Relaxed structures: Ir(111) on TiO2-ended BaTiO3(001) (cubic perovskite structure)

The metal film is strained to fit the substrate, and the learned potential PET-MAD placed it. DFT then relaxed the substrate's upper half and the film's two nearest planes, with the rest of the film rigid.

The interface (15 Ba, 48 Ir, 45 O and 15 Ti atoms), relaxed in r2SCAN+rVV10:
123
Lattice="3.9824 3.9824 0 -7.9648 11.9472 0 0 0 29.8462" pbc="T T F"
Ba 0.006 0.007 5.522
O 1.987 1.987 5.5
Ba 0.006 3.989 5.522
O -1.995 5.97 5.5
O 1.987 5.97 5.5
Ba -3.976 7.972 5.522
Ba 0.006 7.972 5.522
O -5.978 9.952 5.5
O -1.995 9.952 5.5
Ba -3.976 11.954 5.522
O -0.008 1.987 7.413
Ti 2.004 2.006 7.387
O -1.995 3.974 7.413
O 1.987 3.974 7.413
Ti -1.978 5.988 7.387
O -0.008 5.969 7.413
Ti 2.004 5.988 7.387
O -1.995 7.957 7.413
Ti -5.96 9.97 7.387
O -3.99 9.952 7.413
Ti -1.978 9.97 7.387
O -0.008 9.952 7.413
O -5.978 11.939 7.413
O -1.995 11.939 7.413
O -3.99 13.934 7.413
Ba 0 0 9.457
O 1.991 1.991 9.457
Ba 0 3.982 9.457
O -1.991 5.974 9.457
O 1.991 5.974 9.457
Ba -3.982 7.965 9.457
Ba 0 7.965 9.457
O -5.974 9.956 9.457
O -1.991 9.956 9.457
Ba -3.982 11.947 9.457
O 0.052 2.032 11.445
O -1.961 4.008 11.425
O 2.035 4.033 11.443
Ti -2.04 5.922 11.435
Ti 1.954 5.937 11.378
O 0.061 5.992 11.432
Ti -6.03 9.883 11.392
Ti -2.057 9.897 11.443
O -3.98 9.97 11.445
O -1.993 11.998 11.426
Ti -6.003 13.892 11.39
O -3.962 13.957 11.436
O -3.943 5.995 11.474
O -1.978 8.006 11.472
O -5.969 11.994 11.454
Ba 0.02 0.023 13.415
Ba 0.026 3.996 13.423
O -1.895 5.932 13.421
Ba 0.042 7.938 13.427
O -2.062 10.054 13.412
O 2.018 2.035 13.475
O 2.029 5.995 13.48
Ba -4.025 7.954 13.459
O -6.034 9.947 13.488
Ba -4.048 11.888 13.472
O -2.007 7.99 15.123
O 0.018 9.895 15.343
Ti 2.02 2.051 15.4
Ti -1.955 5.978 15.438
Ti 2.061 5.961 15.398
Ti -1.894 9.786 15.408
Ti -6.09 9.851 15.417
O -0.007 1.789 15.499
O 1.76 4.007 15.512
O -1.637 4.066 15.525
O -2.351 11.956 15.548
O -5.787 12.132 15.548
O -3.997 14.351 15.527
O 0.149 6.208 15.555
O -4.208 9.885 15.569
Ir -0.273 1.524 17.599
Ir 1.602 3.559 17.605
Ir -1.139 4.093 17.624
Ir 0.802 6.159 17.64
Ir -2.932 12.058 17.647
Ir -5.707 12.568 17.614
Ir -3.742 14.693 17.62
Ir -4.816 10.08 17.65
Ir -1.749 6.808 17.804
Ir -4.3 7.451 17.799
Ir 0.254 8.803 17.757
Ir -2.334 9.401 17.827
Ir 0.093 3.021 19.783
Ir 2.084 5.021 19.824
Ir 1.392 7.63 19.838
Ir -4.533 11.656 19.819
Ir -7.243 12.272 19.784
Ir -2.565 13.643 19.817
Ir -5.253 14.278 19.808
Ir -0.602 5.619 19.887
Ir -3.251 6.314 19.931
Ir -1.212 8.329 19.949
Ir -3.942 8.958 19.933
Ir -1.91 10.996 19.904
Ir 1.198 1.886 22.02
Ir -1.457 2.549 22.02
Ir 3.189 3.877 22.02
Ir 0.534 4.54 22.02
Ir -2.121 5.204 22.02
Ir -0.13 7.195 22.02
Ir -2.785 7.859 22.02
Ir -5.44 8.523 22.02
Ir -0.794 9.85 22.02
Ir -3.449 10.514 22.02
Ir -6.104 11.178 22.02
Ir -4.112 13.169 22.02
Ir -0.351 1.443 24.234
Ir 1.64 3.434 24.234
Ir -1.015 4.098 24.234
Ir 0.976 6.089 24.234
Ir -1.679 6.753 24.234
Ir -4.334 7.417 24.234
Ir 0.313 8.744 24.234
Ir -2.342 9.408 24.234
Ir -4.997 10.072 24.234
Ir -3.006 12.063 24.234
Ir -5.661 12.726 24.234
Ir -3.67 14.718 24.234

The substrate's slab alone (15 Ba, 45 O and 15 Ti atoms), relaxed in r2SCAN+rVV10:
75
Lattice="3.9824 3.9824 0 -7.9648 11.9472 0 0 0 29.8462" pbc="T T F"
Ba 0.006 0.007 5.522
O 1.987 1.987 5.5
Ba 0.006 3.989 5.522
O -1.995 5.97 5.5
O 1.987 5.97 5.5
Ba -3.976 7.972 5.522
Ba 0.006 7.972 5.522
O -5.978 9.952 5.5
O -1.995 9.952 5.5
Ba -3.976 11.954 5.522
O -0.008 1.987 7.413
Ti 2.004 2.006 7.387
O -1.995 3.974 7.413
O 1.987 3.974 7.413
Ti -1.978 5.988 7.387
O -0.008 5.969 7.413
Ti 2.004 5.988 7.387
O -1.995 7.957 7.413
Ti -5.96 9.97 7.387
O -3.99 9.952 7.413
Ti -1.978 9.97 7.387
O -0.008 9.952 7.413
O -5.978 11.939 7.413
O -1.995 11.939 7.413
O -3.99 13.934 7.413
Ba 0 0 9.457
O 1.991 1.991 9.457
Ba 0 3.982 9.457
O -1.991 5.974 9.457
O 1.991 5.974 9.457
Ba -3.982 7.965 9.457
Ba 0 7.965 9.457
O -5.974 9.956 9.457
O -1.991 9.956 9.457
Ba -3.982 11.947 9.457
O 0.048 2.019 11.434
O -1.965 4.035 11.436
O 2.016 4.034 11.436
Ti -2.054 5.905 11.41
Ti 1.928 5.905 11.411
O -3.934 6.002 11.435
O 0.047 6.002 11.434
O -1.965 8.016 11.435
Ti -6.038 9.887 11.409
Ti -2.055 9.887 11.41
O -3.935 9.984 11.434
O -5.948 11.997 11.436
O -1.966 11.999 11.435
Ti -6.037 13.87 11.412
O -3.935 13.966 11.433
O 1.993 2.014 13.442
O -1.99 6.001 13.446
O 1.992 6 13.443
O -5.976 9.978 13.446
O -1.994 9.979 13.443
Ba 0.006 3.966 13.523
Ba -3.977 7.948 13.52
Ba 0.008 7.952 13.521
Ba -3.979 11.929 13.521
Ba -3.977 15.914 13.52
Ti -1.906 5.909 15.318
Ti 2.072 5.903 15.317
Ti -5.896 9.879 15.318
Ti -1.911 9.885 15.32
Ti -5.892 13.864 15.318
O -0.094 2.058 15.442
O -2.044 4.093 15.445
O 1.938 4.085 15.44
O -0.086 6.041 15.443
O -2.05 8.064 15.446
O -4.082 10.016 15.447
O -0.102 10.018 15.444
O -2.049 12.043 15.442
O -6.029 12.051 15.442
O -4.077 14.001 15.446

The substrate's slab alone (15 Ba, 45 O and 15 Ti atoms), relaxed in r2SCAN+rVV10:
75
Lattice="3.9824 3.9824 0 -7.9648 11.9472 0 0 0 29.8462" pbc="T T F"
Ba 0.006 0.007 5.522
O 1.987 1.987 5.5
Ba 0.006 3.989 5.522
O -1.995 5.97 5.5
O 1.987 5.97 5.5
Ba -3.976 7.972 5.522
Ba 0.006 7.972 5.522
O -5.978 9.952 5.5
O -1.995 9.952 5.5
Ba -3.976 11.954 5.522
O -0.008 1.987 7.413
Ti 2.004 2.006 7.387
O -1.995 3.974 7.413
O 1.987 3.974 7.413
Ti -1.978 5.988 7.387
O -0.008 5.969 7.413
Ti 2.004 5.988 7.387
O -1.995 7.957 7.413
Ti -5.96 9.97 7.387
O -3.99 9.952 7.413
Ti -1.978 9.97 7.387
O -0.008 9.952 7.413
O -5.978 11.939 7.413
O -1.995 11.939 7.413
O -3.99 13.934 7.413
Ba 0 0 9.457
O 1.991 1.991 9.457
Ba 0 3.982 9.457
O -1.991 5.974 9.457
O 1.991 5.974 9.457
Ba -3.982 7.965 9.457
Ba 0 7.965 9.457
O -5.974 9.956 9.457
O -1.991 9.956 9.457
Ba -3.982 11.947 9.457
O -0.005 1.992 11.428
O -1.993 3.987 11.428
O 1.989 3.987 11.428
Ti -1.984 5.966 11.405
O -0.005 5.975 11.428
Ti 1.998 5.966 11.405
O -1.993 7.97 11.428
Ti -5.966 9.948 11.405
Ti -1.984 9.948 11.405
O -3.988 9.957 11.428
O -0.005 9.957 11.428
O -5.976 11.952 11.428
O -1.993 11.952 11.428
Ti -5.966 13.931 11.405
O -3.988 13.94 11.428
O 1.979 2.003 13.434
O -2.004 5.985 13.434
O 1.979 5.985 13.434
O -5.986 9.967 13.434
O -2.004 9.968 13.434
Ba 0.011 3.971 13.506
Ba -3.972 7.953 13.506
Ba 0.011 7.953 13.506
Ba -7.954 11.936 13.506
Ba -3.972 11.936 13.506
Ti -1.914 5.895 15.31
Ti 2.068 5.895 15.31
Ti -5.896 9.878 15.31
Ti -1.914 9.878 15.31
Ti -5.896 13.86 15.31
O -0.1 2.05 15.435
O -2.051 4.081 15.435
O 1.931 4.081 15.435
O -0.1 6.033 15.435
O -2.052 8.064 15.435
O -4.082 10.015 15.435
O -0.1 10.015 15.435
O -6.034 12.046 15.435
O -2.051 12.046 15.435
O -4.082 13.998 15.435

The strained film alone (48 Ir atoms), relaxed in r2SCAN+rVV10:
48
Lattice="3.9824 3.9824 0 -7.9648 11.9472 0 0 0 29.8462" pbc="T T F"
Ir -0.46 1.522 17.794
Ir 1.531 3.513 17.794
Ir -1.123 4.177 17.794
Ir 0.868 6.168 17.794
Ir -1.787 6.832 17.794
Ir -4.442 7.496 17.794
Ir 0.204 8.823 17.794
Ir -2.451 9.487 17.794
Ir -5.106 10.151 17.794
Ir -3.115 12.142 17.794
Ir -5.77 12.806 17.794
Ir -3.778 14.797 17.794
Ir -0.001 3.062 19.944
Ir 1.991 5.053 19.944
Ir -0.664 5.716 19.944
Ir -3.319 6.38 19.944
Ir 1.327 7.708 19.944
Ir -1.328 8.371 19.944
Ir -3.983 9.035 19.944
Ir -1.992 11.026 19.944
Ir -4.647 11.69 19.944
Ir -7.302 12.354 19.944
Ir -2.656 13.681 19.944
Ir -5.311 14.345 19.944
Ir 1.116 1.942 22.105
Ir -1.539 2.605 22.105
Ir 3.107 3.933 22.105
Ir 0.452 4.597 22.105
Ir -2.203 5.26 22.105
Ir -0.211 7.252 22.105
Ir -2.866 7.915 22.105
Ir -5.521 8.579 22.105
Ir -0.875 9.907 22.105
Ir -3.53 10.57 22.105
Ir -6.185 11.234 22.105
Ir -4.194 13.225 22.105
Ir -0.433 1.499 24.318
Ir 1.559 3.49 24.318
Ir -1.096 4.154 24.318
Ir 0.895 6.145 24.318
Ir -1.76 6.809 24.318
Ir -4.415 7.473 24.318
Ir 0.231 8.8 24.318
Ir -2.424 9.464 24.318
Ir -5.079 10.128 24.318
Ir -3.088 12.119 24.318
Ir -5.743 12.783 24.318
Ir -3.751 14.774 24.318
